Relaxed crystal structures

NiZrTe2 (Pmna), relaxed in r2SCAN:
{"group": "Pmna", "cell": {"a": 8.07, "b": 7.62, "c": 6.752}, "sites": [["Zr", "4e", 0.2884, 0, 0], ["Ni", "4h", 0, 0.1166, 0.1427], ["Te", "4h", 0, 0.2085, 0.7646], ["Te", "4g", 0.25, 0.3082, 0.25]]}

NiScTe2 (Pmna), relaxed in r2SCAN:
{"group": "Pmna", "cell": {"a": 8.167, "b": 7.556, "c": 6.679}, "sites": [["Sc", "4e", 0.2838, 0, 0], ["Ni", "4h", 0, 0.1241, 0.1666], ["Te", "4h", 0, 0.2034, 0.7872], ["Te", "4g", 0.25, 0.3123, 0.25]]}

ScMg2Ni (Cmcm), relaxed in r2SCAN:
{"group": "Cmcm", "cell": {"a": 3.402, "b": 24.774, "c": 3.703}, "sites": [["Sc", "4c", 0, 0.4406, 0.25], ["Ni", "4c", 0, 0.0316, 0.25], ["Mg", "4c", 0, 0.1407, 0.25], ["Mg", "4c", 0, 0.2868, 0.25]]}

Na2CaNi (Cmcm), relaxed in r2SCAN:
{"group": "Cmcm", "cell": {"a": 4.098, "b": 29.134, "c": 4.021}, "sites": [["Ca", "4c", 0, 0.4489, 0.25], ["Ni", "4c", 0, 0.0166, 0.25], ["Na", "4c", 0, 0.1325, 0.25], ["Na", "4c", 0, 0.2896, 0.25]]}

Mg2ZrNi (Cmcm), relaxed in r2SCAN:
{"group": "Cmcm", "cell": {"a": 3.316, "b": 23.809, "c": 3.949}, "sites": [["Zr", "4c", 0, 0.4415, 0.25], ["Ni", "4c", 0, 0.0324, 0.25], ["Mg", "4c", 0, 0.1428, 0.25], ["Mg", "4c", 0, 0.2873, 0.25]]}

ScMg2Ni (P4mm), relaxed in r2SCAN:
{"group": "P4mm", "cell": {"a": 3.154, "c": 15.176}, "sites": [["Sc", "1a", 0, 0, 0], ["Ni", "1b", 0.5, 0.5, 0.1003], ["Sc", "1a", 0, 0, 0.2055], ["Ni", "1b", 0.5, 0.5, 0.304], ["Mg", "1a", 0, 0, 0.4032], ["Mg", "1b", 0.5, 0.5, 0.5486], ["Mg", "1a", 0, 0, 0.6944], ["Mg", "1b", 0.5, 0.5, 0.841]]}

Mg2HfNi (Cmcm), relaxed in r2SCAN:
{"group": "Cmcm", "cell": {"a": 3.274, "b": 23.679, "c": 3.958}, "sites": [["Hf", "4c", 0, 0.4429, 0.25], ["Ni", "4c", 0, 0.0325, 0.25], ["Mg", "4c", 0, 0.1422, 0.25], ["Mg", "4c", 0, 0.2872, 0.25]]}

ScMg2Ni (Pmmm), relaxed in r2SCAN:
{"group": "Pmmm", "cell": {"a": 3.433, "b": 24.867, "c": 3.661}, "sites": [["Mg", "1a", 0, 0, 0], ["Mg", "2p", 0.5, 0.0736, 0.5], ["Sc", "2m", 0, 0.1553, 0], ["Ni", "2p", 0.5, 0.1826, 0.5], ["Ni", "2o", 0.5, 0.246, 0], ["Sc", "2n", 0, 0.2738, 0.5], ["Mg", "2o", 0.5, 0.355, 0], ["Mg", "2n", 0, 0.427, 0.5], ["Mg", "1f", 0.5, 0.5, 0]]}
